Relaxed structures from a DFT study of the reaction Mg (adatom) + Ga (top layer) → Mg (top layer) + Ga (adatom) (incorporation of an adatom) on clean GaN(11-20)

They can include metastable forms and reference structures, such as a clean host or a free molecule. Learned potentials proposed many of the starting structures, and made any amorphous part.

A slab (Ga40H16MgN40), relaxed in r2SCAN+rVV10 with the first 32 atoms held:
97
Lattice="11.0051 0 0 0 10.3482 0 0 0 22.5" pbc="T T F"
H 3.844 2.071 6
H 9.347 2.071 6
H 1.658 4.658 6
H 7.161 4.658 6
H 3.844 7.245 6
H 9.347 7.245 6
H 1.658 9.832 6
H 7.161 9.832 6
H 1.394 2.281 6.458
H 6.897 2.281 6.458
H 4.109 4.868 6.458
H 9.611 4.868 6.458
H 1.394 7.455 6.458
H 6.897 7.455 6.458
H 4.109 10.042 6.458
H 9.611 10.042 6.458
Ga 0.917 0 7.284
Ga 6.42 0 7.284
N 0.917 1.949 7.284
N 6.42 1.949 7.284
Ga 4.585 2.587 7.284
Ga 10.088 2.587 7.284
N 4.585 4.536 7.284
N 10.088 4.536 7.284
Ga 0.917 5.174 7.284
Ga 6.42 5.174 7.284
N 0.917 7.123 7.284
N 6.42 7.123 7.284
Ga 4.585 7.761 7.284
Ga 10.088 7.761 7.284
N 4.585 9.71 7.284
N 10.088 9.71 7.284
Ga 3.645 0.027 8.868
Ga 9.156 0.023 8.872
N 3.686 1.973 8.89
N 9.19 1.97 8.889
Ga 1.853 2.615 8.871
Ga 7.364 2.612 8.866
N 1.813 4.56 8.892
N 7.32 4.559 8.887
Ga 3.64 5.201 8.867
Ga 9.155 5.209 8.871
N 3.685 7.146 8.891
N 9.196 7.152 8.9
Ga 1.849 7.789 8.876
Ga 7.368 7.786 8.87
N 1.819 9.734 8.889
N 7.32 9.731 8.891
Ga 6.398 5.199 10.44
N 10.078 9.74 10.45
Ga 0.908 0.027 10.461
Ga 6.412 0.028 10.454
N 0.937 1.98 10.456
N 6.437 1.979 10.455
Ga 4.598 2.614 10.453
Ga 10.102 2.615 10.457
N 4.56 4.567 10.46
N 10.069 4.564 10.453
Ga 0.899 5.208 10.462
N 0.942 7.155 10.465
N 6.422 7.151 10.467
Ga 4.583 7.795 10.457
Ga 10.108 7.789 10.503
N 4.573 9.743 10.458
N 7.338 4.555 12.049
Ga 7.39 7.78 12.05
Ga 3.652 0.019 12.095
Ga 9.189 0.002 12.108
N 3.667 1.965 12.063
N 9.174 1.96 12.06
Ga 1.845 2.619 12.099
Ga 7.368 2.604 12.086
N 1.812 4.564 12.077
Ga 3.619 5.198 12.091
Ga 9.167 5.217 12.093
N 3.668 7.142 12.08
N 9.184 7.151 12.081
Ga 1.804 7.788 12.137
N 1.849 9.73 12.064
N 7.344 9.72 12.07
Ga 0.744 0.15 13.432
Ga 6.255 0.166 13.423
Ga 4.749 2.727 13.431
Ga 10.279 2.717 13.437
Ga 6.215 5.258 13.392
Ga 4.747 7.905 13.435
Ga 0.71 5.35 13.466
N 6.43 1.975 13.642
N 10.058 4.525 13.642
N 4.6 9.712 13.649
N 10.099 9.748 13.644
N 0.954 1.965 13.654
N 4.546 4.543 13.651
N 6.445 7.101 13.709
N 0.902 7.151 13.669
Ga 10.138 7.863 13.806
Mg 7.944 7.282 15.102

A slab (Ga40H16MgN40), relaxed in r2SCAN+rVV10 with the first 32 atoms held:
97
Lattice="11.0051 0 0 0 10.3482 0 0 0 22.5" pbc="T T F"
H 3.844 2.071 6
H 9.347 2.071 6
H 1.658 4.658 6
H 7.161 4.658 6
H 3.844 7.245 6
H 9.347 7.245 6
H 1.658 9.832 6
H 7.161 9.832 6
H 1.394 2.281 6.458
H 6.897 2.281 6.458
H 4.109 4.868 6.458
H 9.611 4.868 6.458
H 1.394 7.455 6.458
H 6.897 7.455 6.458
H 4.109 10.042 6.458
H 9.611 10.042 6.458
Ga 0.917 0 7.284
Ga 6.42 0 7.284
N 0.917 1.949 7.284
N 6.42 1.949 7.284
Ga 4.585 2.587 7.284
Ga 10.088 2.587 7.284
N 4.585 4.536 7.284
N 10.088 4.536 7.284
Ga 0.917 5.174 7.284
Ga 6.42 5.174 7.284
N 0.917 7.123 7.284
N 6.42 7.123 7.284
Ga 4.585 7.761 7.284
Ga 10.088 7.761 7.284
N 4.585 9.71 7.284
N 10.088 9.71 7.284
Ga 7.361 2.632 8.846
Ga 3.649 0.03 8.869
Ga 9.144 0.018 8.865
N 3.692 1.978 8.891
N 9.191 1.967 8.884
Ga 1.868 2.62 8.862
N 1.828 4.564 8.889
N 7.298 4.571 8.91
Ga 3.663 5.209 8.884
Ga 9.133 5.197 8.864
N 9.182 7.14 8.89
N 3.685 7.154 8.894
Ga 1.853 7.789 8.872
Ga 7.345 7.769 8.889
N 1.818 9.735 8.888
N 7.319 9.718 8.888
Ga 6.399 0 10.449
N 6.418 1.948 10.397
Ga 4.602 2.65 10.449
Ga 10.14 2.614 10.419
N 10.099 4.563 10.437
N 10.079 9.727 10.445
Ga 0.912 0.026 10.456
N 0.973 1.98 10.464
N 4.553 4.593 10.496
Ga 0.921 5.209 10.456
N 0.92 7.157 10.457
N 6.423 7.157 10.488
Ga 4.584 7.792 10.473
Ga 10.083 7.779 10.461
N 4.558 9.748 10.46
Ga 6.409 5.199 10.563
Ga 7.381 2.594 11.921
N 9.203 1.926 12.01
Ga 9.119 5.191 12.018
Ga 3.663 0.089 12.092
N 3.757 2.034 12.094
Ga 1.928 2.633 12.098
N 7.374 4.494 12.073
N 1.795 4.57 12.095
N 9.133 7.136 12.082
N 3.638 7.19 12.087
Ga 1.819 7.775 12.105
N 1.852 9.728 12.064
N 7.325 9.745 12.08
Ga 9.153 10.336 12.073
Ga 3.661 5.246 12.172
Ga 7.284 7.757 12.171
Ga 10.366 2.636 13.327
Ga 0.767 0.123 13.433
Ga 10.222 7.913 13.45
Ga 4.712 8.044 13.43
Ga 6.272 0.227 13.457
Ga 4.861 2.888 13.469
Ga 0.657 5.281 13.462
N 1.013 1.934 13.642
N 0.86 7.092 13.643
N 10.083 9.732 13.642
N 6.584 2.075 13.657
N 9.962 4.424 13.67
N 4.487 4.647 13.745
N 6.335 7.281 13.732
N 4.567 9.868 13.662
Mg 7.911 3.83 14.309
Ga 6.14 5.501 14.311

A slab (Ga40H16MgN40), relaxed in r2SCAN+rVV10 with the first 32 atoms held:
97
Lattice="11.0051 0 0 0 10.3482 0 0 0 22.5" pbc="T T F"
H 3.844 2.071 6
H 9.347 2.071 6
H 1.658 4.658 6
H 7.161 4.658 6
H 3.844 7.245 6
H 9.347 7.245 6
H 1.658 9.832 6
H 7.161 9.832 6
H 1.394 2.281 6.458
H 6.897 2.281 6.458
H 4.109 4.868 6.458
H 9.611 4.868 6.458
H 1.394 7.455 6.458
H 6.897 7.455 6.458
H 4.109 10.042 6.458
H 9.611 10.042 6.458
Ga 0.917 0 7.284
Ga 6.42 0 7.284
N 0.917 1.949 7.284
N 6.42 1.949 7.284
Ga 4.585 2.587 7.284
Ga 10.088 2.587 7.284
N 4.585 4.536 7.284
N 10.088 4.536 7.284
Ga 0.917 5.174 7.284
Ga 6.42 5.174 7.284
N 0.917 7.123 7.284
N 6.42 7.123 7.284
Ga 4.585 7.761 7.284
Ga 10.088 7.761 7.284
N 4.585 9.71 7.284
N 10.088 9.71 7.284
Ga 3.648 0.021 8.873
Ga 9.15 0.025 8.87
N 3.685 1.971 8.889
N 9.189 1.972 8.889
Ga 1.856 2.612 8.87
Ga 7.359 2.612 8.868
N 1.816 4.559 8.894
N 7.317 4.558 8.889
Ga 3.646 5.21 8.87
Ga 9.147 5.204 8.867
N 9.187 7.147 8.888
N 3.694 7.151 8.9
Ga 1.861 7.785 8.874
Ga 7.354 7.79 8.87
N 1.816 9.732 8.89
N 7.319 9.735 8.889
Ga 6.403 5.214 10.447
Ga 0.908 0.022 10.461
Ga 6.404 0.025 10.456
N 0.934 1.977 10.458
N 6.436 1.978 10.453
Ga 4.598 2.605 10.454
Ga 10.101 2.614 10.455
N 4.569 4.559 10.467
N 10.062 4.566 10.459
Ga 0.895 5.208 10.455
N 0.93 7.154 10.459
N 6.434 7.156 10.451
Ga 4.596 7.794 10.503
Ga 10.096 7.789 10.459
N 4.568 9.745 10.458
N 10.073 9.74 10.455
Ga 9.154 0.018 12.093
N 3.668 1.965 12.068
N 9.17 1.964 12.061
Ga 1.849 2.601 12.097
Ga 7.352 2.598 12.092
N 1.831 4.549 12.073
N 7.31 4.544 12.06
Ga 3.639 5.226 12.056
Ga 9.131 5.201 12.092
N 9.153 7.144 12.061
N 3.681 7.152 12.088
Ga 1.866 7.775 12.105
Ga 7.318 7.794 12.107
N 1.835 9.726 12.074
N 7.338 9.737 12.061
Ga 3.667 10.342 12.118
Ga 0.741 0.143 13.444
Ga 6.233 0.128 13.437
Ga 4.767 2.693 13.437
Ga 10.26 2.723 13.437
Ga 0.695 5.312 13.423
Ga 6.262 5.355 13.423
Ga 10.247 7.909 13.433
N 6.441 1.955 13.649
N 10.042 4.532 13.643
N 0.906 7.117 13.642
N 6.415 7.15 13.638
N 10.074 9.721 13.647
N 0.93 1.96 13.655
N 4.55 4.534 13.707
N 4.575 9.731 13.665
Ga 4.619 7.861 13.793
Mg 3.717 5.793 15.128

A slab (Ga40H16MgN40), relaxed in r2SCAN+rVV10 with the first 32 atoms held:
97
Lattice="11.0051 0 0 0 10.3482 0 0 0 22.5" pbc="T T F"
H 3.844 2.071 6
H 9.347 2.071 6
H 1.658 4.658 6
H 7.161 4.658 6
H 3.844 7.245 6
H 9.347 7.245 6
H 1.658 9.832 6
H 7.161 9.832 6
H 1.394 2.281 6.458
H 6.897 2.281 6.458
H 4.109 4.868 6.458
H 9.611 4.868 6.458
H 1.394 7.455 6.458
H 6.897 7.455 6.458
H 4.109 10.042 6.458
H 9.611 10.042 6.458
Ga 0.917 0 7.284
Ga 6.42 0 7.284
N 0.917 1.949 7.284
N 6.42 1.949 7.284
Ga 4.585 2.587 7.284
Ga 10.088 2.587 7.284
N 4.585 4.536 7.284
N 10.088 4.536 7.284
Ga 0.917 5.174 7.284
Ga 6.42 5.174 7.284
N 0.917 7.123 7.284
N 6.42 7.123 7.284
Ga 4.585 7.761 7.284
Ga 10.088 7.761 7.284
N 4.585 9.71 7.284
N 10.088 9.71 7.284
Ga 3.647 0.024 8.866
Ga 9.146 0.025 8.868
N 3.684 1.972 8.883
N 9.188 1.972 8.889
Ga 1.855 2.619 8.865
Ga 7.359 2.622 8.866
N 1.818 4.564 8.899
N 7.309 4.564 8.893
Ga 3.65 5.204 8.874
Ga 9.142 5.2 8.87
N 3.688 7.146 8.896
N 9.189 7.145 8.89
Ga 1.854 7.786 8.872
Ga 7.355 7.782 8.879
N 1.817 9.733 8.888
N 7.319 9.729 8.886
N 0.932 1.98 10.448
N 6.438 1.969 10.449
Ga 4.611 2.612 10.433
N 4.569 9.736 10.449
Ga 0.899 0.026 10.451
Ga 6.412 0.02 10.455
Ga 10.099 2.622 10.453
N 4.577 4.563 10.479
N 10.071 4.57 10.456
Ga 0.892 5.213 10.467
Ga 6.432 5.206 10.504
N 0.932 7.16 10.46
N 6.439 7.157 10.469
Ga 4.607 7.785 10.465
Ga 10.09 7.787 10.464
N 10.07 9.739 10.453
N 3.659 1.968 12.026
Ga 3.648 0.015 12.077
Ga 9.155 0.023 12.092
N 9.188 1.964 12.066
Ga 1.842 2.62 12.071
Ga 7.374 2.629 12.069
N 7.329 4.539 12.064
N 1.822 4.571 12.082
Ga 3.654 5.211 12.062
Ga 9.126 5.19 12.095
N 3.676 7.145 12.093
N 9.163 7.143 12.073
Ga 1.848 7.782 12.102
N 1.831 9.732 12.061
N 7.342 9.735 12.061
Ga 7.326 7.763 12.156
Ga 6.257 0.145 13.435
Ga 0.745 0.157 13.437
Ga 4.761 2.651 13.396
Ga 10.276 2.74 13.438
Ga 10.251 7.925 13.436
Ga 0.719 5.324 13.531
Ga 4.814 7.943 13.452
N 0.956 1.975 13.649
N 6.451 1.979 13.647
N 0.914 7.153 13.646
N 4.56 9.765 13.64
N 10.046 4.544 13.658
Mg 6.365 5.233 13.713
N 6.444 7.188 13.727
N 10.078 9.74 13.65
N 4.425 4.467 13.772
Ga 2.923 4.644 14.914

A slab (Ga40H16MgN40), relaxed in r2SCAN+rVV10 with the first 32 atoms held:
97
Lattice="11.0051 0 0 0 10.3482 0 0 0 22.5" pbc="T T F"
H 3.844 2.071 6
H 9.347 2.071 6
H 1.658 4.658 6
H 7.161 4.658 6
H 3.844 7.245 6
H 9.347 7.245 6
H 1.658 9.832 6
H 7.161 9.832 6
H 1.394 2.281 6.458
H 6.897 2.281 6.458
H 4.109 4.868 6.458
H 9.611 4.868 6.458
H 1.394 7.455 6.458
H 6.897 7.455 6.458
H 4.109 10.042 6.458
H 9.611 10.042 6.458
Ga 0.917 0 7.284
Ga 6.42 0 7.284
N 0.917 1.949 7.284
N 6.42 1.949 7.284
Ga 4.585 2.587 7.284
Ga 10.088 2.587 7.284
N 4.585 4.536 7.284
N 10.088 4.536 7.284
Ga 0.917 5.174 7.284
Ga 6.42 5.174 7.284
N 0.917 7.123 7.284
N 6.42 7.123 7.284
Ga 4.585 7.761 7.284
Ga 10.088 7.761 7.284
N 4.585 9.71 7.284
N 10.088 9.71 7.284
Ga 3.647 0.029 8.87
Ga 9.149 0.028 8.869
N 3.687 1.972 8.889
N 9.186 1.973 8.889
Ga 1.857 2.615 8.868
Ga 7.356 2.623 8.867
N 1.822 4.56 8.884
N 7.311 4.568 8.888
Ga 3.654 5.195 8.88
Ga 9.145 5.198 8.869
N 3.69 7.144 8.894
N 9.194 7.148 8.901
Ga 1.86 7.788 8.869
Ga 7.362 7.783 8.87
N 1.818 9.732 8.89
N 7.319 9.728 8.891
Ga 6.401 0.036 10.448
N 6.431 1.977 10.446
N 10.087 4.569 10.442
Ga 0.909 0.029 10.458
N 0.934 1.977 10.454
Ga 4.595 2.618 10.462
Ga 10.104 2.619 10.453
N 4.562 4.567 10.472
Ga 0.914 5.204 10.452
Ga 6.41 5.182 10.492
N 6.43 7.15 10.471
N 0.953 7.157 10.467
Ga 4.593 7.788 10.46
Ga 10.121 7.792 10.467
N 4.567 9.736 10.458
N 10.075 9.74 10.454
N 7.36 4.556 12.033
Ga 7.369 7.792 12.039
Ga 3.649 0.023 12.098
Ga 9.16 0.029 12.087
N 3.663 1.957 12.058
N 9.17 1.968 12.062
Ga 1.853 2.618 12.093
Ga 7.352 2.64 12.072
N 1.819 4.56 12.056
Ga 9.148 5.185 12.07
N 3.705 7.134 12.094
N 9.183 7.148 12.081
Ga 1.866 7.775 12.116
N 1.836 9.722 12.074
N 7.335 9.737 12.067
Ga 3.664 5.17 12.153
Ga 0.74 0.16 13.436
Ga 6.234 0.203 13.418
Ga 10.26 2.741 13.434
Ga 0.736 5.313 13.443
Ga 4.783 7.907 13.448
Ga 4.705 2.772 13.463
Ga 10.275 7.9 13.509
N 0.926 1.969 13.643
N 6.411 2.009 13.635
N 4.595 9.716 13.645
N 10.077 9.729 13.639
N 4.469 4.548 13.729
N 10.055 4.555 13.654
Mg 6.332 5.152 13.656
N 0.943 7.124 13.659
N 6.516 7.204 13.759
Ga 7.913 7.535 14.989

A slab (Ga40H16MgN40), relaxed in r2SCAN+rVV10 with the first 32 atoms held:
97
Lattice="11.0051 0 0 0 10.3482 0 0 0 22.5" pbc="T T F"
H 3.844 2.071 6
H 9.347 2.071 6
H 1.658 4.658 6
H 7.161 4.658 6
H 3.844 7.245 6
H 9.347 7.245 6
H 1.658 9.832 6
H 7.161 9.832 6
H 1.394 2.281 6.458
H 6.897 2.281 6.458
H 4.109 4.868 6.458
H 9.611 4.868 6.458
H 1.394 7.455 6.458
H 6.897 7.455 6.458
H 4.109 10.042 6.458
H 9.611 10.042 6.458
Ga 0.917 0 7.284
Ga 6.42 0 7.284
N 0.917 1.949 7.284
N 6.42 1.949 7.284
Ga 4.585 2.587 7.284
Ga 10.088 2.587 7.284
N 4.585 4.536 7.284
N 10.088 4.536 7.284
Ga 0.917 5.174 7.284
Ga 6.42 5.174 7.284
N 0.917 7.123 7.284
N 6.42 7.123 7.284
Ga 4.585 7.761 7.284
Ga 10.088 7.761 7.284
N 4.585 9.71 7.284
N 10.088 9.71 7.284
Ga 3.643 0.03 8.86
Ga 9.145 0.028 8.867
N 3.686 1.971 8.892
N 9.186 1.972 8.891
Ga 1.855 2.617 8.869
Ga 7.356 2.627 8.871
N 1.822 4.56 8.885
N 7.309 4.567 8.894
Ga 3.655 5.197 8.878
Ga 9.142 5.197 8.871
N 3.686 7.146 8.887
N 9.191 7.145 8.889
Ga 1.856 7.787 8.868
Ga 7.358 7.777 8.877
N 1.813 9.735 8.899
N 7.318 9.727 8.887
Ga 6.417 0.038 10.446
N 10.083 4.567 10.446
Ga 4.613 7.767 10.446
Ga 0.883 0.034 10.461
N 0.93 1.98 10.455
N 6.434 1.978 10.455
Ga 4.604 2.631 10.455
Ga 10.094 2.62 10.459
N 4.569 4.572 10.467
Ga 0.909 5.203 10.451
Ga 6.423 5.188 10.515
N 0.934 7.158 10.454
N 6.445 7.151 10.47
Ga 10.096 7.787 10.458
N 4.579 9.727 10.452
N 10.058 9.741 10.462
Ga 3.627 0.042 11.996
Ga 9.145 0.024 12.105
N 3.668 1.962 12.06
N 9.168 1.964 12.076
Ga 1.85 2.623 12.089
Ga 7.348 2.633 12.097
N 7.355 4.544 12.066
N 1.829 4.565 12.055
Ga 3.677 5.176 12.144
Ga 9.141 5.186 12.082
N 3.671 7.145 12.057
N 9.181 7.141 12.067
Ga 1.85 7.775 12.087
Ga 7.351 7.765 12.132
N 1.825 9.73 12.079
N 7.315 9.733 12.062
Ga 6.257 0.138 13.44
Ga 10.263 2.752 13.434
Ga 0.748 5.323 13.44
Ga 4.826 7.794 13.404
Ga 10.269 7.903 13.441
Ga 0.723 0.149 13.495
Ga 4.738 2.798 13.45
N 6.389 1.945 13.648
N 0.926 1.971 13.636
N 4.516 4.568 13.71
N 10.074 4.562 13.655
Mg 6.385 5.267 13.721
N 0.948 7.143 13.658
N 6.508 7.254 13.746
N 4.513 9.696 13.679
N 10.061 9.713 13.653
Ga 3.085 9.959 14.952

A slab (Ga40H16MgN40), relaxed in r2SCAN+rVV10 with the first 32 atoms held:
97
Lattice="11.0051 0 0 0 10.3482 0 0 0 22.5" pbc="T T F"
H 3.844 2.071 6
H 9.347 2.071 6
H 1.658 4.658 6
H 7.161 4.658 6
H 3.844 7.245 6
H 9.347 7.245 6
H 1.658 9.832 6
H 7.161 9.832 6
H 1.394 2.281 6.458
H 6.897 2.281 6.458
H 4.109 4.868 6.458
H 9.611 4.868 6.458
H 1.394 7.455 6.458
H 6.897 7.455 6.458
H 4.109 10.042 6.458
H 9.611 10.042 6.458
Ga 0.917 0 7.284
Ga 6.42 0 7.284
N 0.917 1.949 7.284
N 6.42 1.949 7.284
Ga 4.585 2.587 7.284
Ga 10.088 2.587 7.284
N 4.585 4.536 7.284
N 10.088 4.536 7.284
Ga 0.917 5.174 7.284
Ga 6.42 5.174 7.284
N 0.917 7.123 7.284
N 6.42 7.123 7.284
Ga 4.585 7.761 7.284
Ga 10.088 7.761 7.284
N 4.585 9.71 7.284
N 10.088 9.71 7.284
Ga 3.644 0.023 8.867
Ga 9.148 0.028 8.865
N 3.688 1.97 8.89
N 9.191 1.975 8.901
Ga 1.859 2.617 8.868
Ga 7.361 2.627 8.861
N 1.823 4.56 8.887
N 7.311 4.566 8.897
Ga 3.655 5.201 8.882
Ga 9.146 5.199 8.872
N 3.688 7.147 8.892
N 9.19 7.146 8.889
Ga 1.858 7.785 8.87
Ga 7.356 7.779 8.875
N 1.816 9.732 8.888
N 7.32 9.729 8.88
Ga 6.394 0.02 10.43
N 6.423 1.971 10.449
N 10.09 4.569 10.448
N 10.074 9.741 10.447
Ga 0.905 0.029 10.452
N 0.95 1.98 10.465
Ga 4.589 2.632 10.454
Ga 10.123 2.626 10.462
N 4.566 4.572 10.476
Ga 0.921 5.205 10.46
Ga 6.413 5.2 10.506
N 0.938 7.156 10.458
N 6.435 7.153 10.461
Ga 4.596 7.773 10.469
Ga 10.102 7.785 10.457
N 4.56 9.731 10.455
Ga 7.375 2.649 11.993
N 7.345 9.746 12.018
Ga 3.63 0.019 12.084
Ga 9.16 0.021 12.072
N 3.697 1.957 12.068
N 9.18 1.97 12.082
Ga 1.866 2.619 12.111
N 7.352 4.545 12.069
N 1.837 4.561 12.073
Ga 9.148 5.192 12.079
N 3.672 7.135 12.087
N 9.168 7.146 12.06
Ga 1.855 7.777 12.103
Ga 7.335 7.773 12.118
N 1.816 9.726 12.065
Ga 3.685 5.178 12.17
Ga 6.217 0.007 13.398
Ga 0.726 0.146 13.439
Ga 0.743 5.334 13.44
Ga 10.248 7.912 13.44
Ga 10.279 2.74 13.501
Ga 4.729 2.757 13.462
Ga 4.777 7.908 13.454
N 0.942 1.953 13.65
N 10.074 4.563 13.647
N 6.468 1.897 13.692
N 4.552 4.522 13.724
Mg 6.355 5.346 13.681
N 0.918 7.148 13.653
N 6.481 7.308 13.731
N 4.512 9.743 13.657
N 10.049 9.732 13.651
Ga 7.944 2.1 14.921

A slab (Ga40H16MgN40), relaxed in r2SCAN+rVV10 with the first 32 atoms held:
97
Lattice="11.0051 0 0 0 10.3482 0 0 0 22.5" pbc="T T F"
H 3.844 2.071 6
H 9.347 2.071 6
H 1.658 4.658 6
H 7.161 4.658 6
H 3.844 7.245 6
H 9.347 7.245 6
H 1.658 9.832 6
H 7.161 9.832 6
H 1.394 2.281 6.458
H 6.897 2.281 6.458
H 4.109 4.868 6.458
H 9.611 4.868 6.458
H 1.394 7.455 6.458
H 6.897 7.455 6.458
H 4.109 10.042 6.458
H 9.611 10.042 6.458
Ga 0.917 0 7.284
Ga 6.42 0 7.284
N 0.917 1.949 7.284
N 6.42 1.949 7.284
Ga 4.585 2.587 7.284
Ga 10.088 2.587 7.284
N 4.585 4.536 7.284
N 10.088 4.536 7.284
Ga 0.917 5.174 7.284
Ga 6.42 5.174 7.284
N 0.917 7.123 7.284
N 6.42 7.123 7.284
Ga 4.585 7.761 7.284
Ga 10.088 7.761 7.284
N 4.585 9.71 7.284
N 10.088 9.71 7.284
Ga 3.655 0.028 8.873
Ga 9.141 0.028 8.867
N 3.688 1.973 8.89
N 9.184 1.972 8.889
Ga 1.862 2.613 8.863
Ga 7.35 2.623 8.873
N 1.827 4.559 8.878
N 7.307 4.566 8.894
Ga 3.663 5.2 8.882
Ga 9.135 5.195 8.867
N 3.695 7.149 8.904
N 9.19 7.144 8.89
Ga 1.868 7.789 8.858
Ga 7.353 7.782 8.88
N 1.819 9.732 8.891
N 7.318 9.729 8.89
Ga 0.897 0.036 10.444
N 0.929 1.98 10.448
N 10.076 4.565 10.448
Ga 0.9 5.194 10.424
Ga 6.414 0.028 10.463
N 6.433 1.973 10.45
Ga 4.604 2.621 10.461
Ga 10.092 2.614 10.454
N 4.571 4.571 10.471
Ga 6.421 5.197 10.513
N 0.928 7.151 10.454
N 6.458 7.156 10.479
Ga 4.626 7.784 10.477
Ga 10.09 7.796 10.451
N 4.572 9.735 10.455
N 10.068 9.742 10.46
N 1.836 4.564 12.021
Ga 1.894 7.794 12.002
Ga 3.665 0.029 12.091
Ga 9.143 0.02 12.102
N 3.666 1.967 12.053
N 9.165 1.96 12.07
Ga 1.865 2.614 12.072
Ga 7.333 2.632 12.093
N 7.339 4.544 12.066
Ga 3.697 5.184 12.145
Ga 9.115 5.18 12.075
N 3.688 7.147 12.101
N 9.205 7.133 12.078
N 1.833 9.724 12.062
N 7.337 9.742 12.076
Ga 7.34 7.773 12.163
Ga 0.748 0.18 13.415
Ga 10.246 2.733 13.427
Ga 0.729 5.227 13.377
Ga 10.257 7.906 13.434
Ga 6.228 0.168 13.453
Ga 4.713 2.776 13.476
Ga 4.848 7.912 13.508
N 0.926 1.985 13.631
N 6.402 1.987 13.647
N 4.55 9.739 13.648
N 4.448 4.555 13.747
N 10.055 4.554 13.658
Mg 6.334 5.246 13.725
N 0.98 7.094 13.689
N 6.507 7.209 13.743
N 10.112 9.707 13.653
Ga 2.466 7.304 14.973

A slab (Ga40H16MgN40), relaxed in r2SCAN+rVV10 with the first 32 atoms held:
97
Lattice="11.0051 0 0 0 10.3482 0 0 0 22.5" pbc="T T F"
H 3.844 2.071 6
H 9.347 2.071 6
H 1.658 4.658 6
H 7.161 4.658 6
H 3.844 7.245 6
H 9.347 7.245 6
H 1.658 9.832 6
H 7.161 9.832 6
H 1.394 2.281 6.458
H 6.897 2.281 6.458
H 4.109 4.868 6.458
H 9.611 4.868 6.458
H 1.394 7.455 6.458
H 6.897 7.455 6.458
H 4.109 10.042 6.458
H 9.611 10.042 6.458
Ga 0.917 0 7.284
Ga 6.42 0 7.284
N 0.917 1.949 7.284
N 6.42 1.949 7.284
Ga 4.585 2.587 7.284
Ga 10.088 2.587 7.284
N 4.585 4.536 7.284
N 10.088 4.536 7.284
Ga 0.917 5.174 7.284
Ga 6.42 5.174 7.284
N 0.917 7.123 7.284
N 6.42 7.123 7.284
Ga 4.585 7.761 7.284
Ga 10.088 7.761 7.284
N 4.585 9.71 7.284
N 10.088 9.71 7.284
Ga 3.653 0.025 8.872
Ga 9.141 0.025 8.864
N 3.688 1.972 8.888
N 9.183 1.973 8.885
Ga 1.863 2.613 8.864
Ga 7.348 2.624 8.872
N 1.821 4.558 8.884
N 7.306 4.568 8.904
Ga 3.659 5.201 8.881
Ga 9.133 5.201 8.86
N 3.69 7.146 8.895
N 9.189 7.145 8.892
Ga 1.864 7.788 8.868
Ga 7.349 7.783 8.883
N 1.818 9.733 8.887
N 7.317 9.73 8.889
Ga 0.906 0.024 10.45
Ga 10.105 2.612 10.433
Ga 0.912 5.215 10.436
Ga 6.405 0.027 10.459
N 0.933 1.976 10.452
N 6.434 1.977 10.451
Ga 4.6 2.619 10.46
N 4.559 4.568 10.476
N 10.084 4.564 10.452
Ga 6.403 5.2 10.519
N 0.938 7.161 10.462
N 6.441 7.154 10.473
Ga 4.601 7.778 10.475
Ga 10.103 7.797 10.451
N 4.57 9.731 10.451
N 10.07 9.744 10.452
N 3.674 1.954 12.048
N 9.164 1.975 12.049
N 1.803 4.547 12.042
Ga 9.103 5.209 12.003
Ga 3.663 0.017 12.091
Ga 9.141 0.022 12.082
Ga 1.879 2.606 12.075
Ga 7.327 2.632 12.093
N 7.342 4.551 12.092
N 3.681 7.139 12.094
N 9.173 7.142 12.069
Ga 1.875 7.781 12.103
Ga 7.322 7.779 12.149
N 1.836 9.723 12.06
N 7.335 9.747 12.063
Ga 3.671 5.181 12.157
Ga 0.764 0.146 13.428
Ga 10.287 2.655 13.384
Ga 0.797 5.328 13.416
Ga 10.263 7.94 13.415
Ga 6.231 0.153 13.453
Ga 4.723 2.754 13.472
Ga 4.815 7.916 13.472
N 0.955 1.966 13.647
N 10.088 9.746 13.637
N 6.422 1.977 13.654
N 4.419 4.515 13.737
N 10.079 4.524 13.694
Mg 6.243 5.269 13.717
N 0.908 7.129 13.656
N 6.488 7.222 13.735
N 4.552 9.737 13.65
Ga 8.853 4.96 15.132
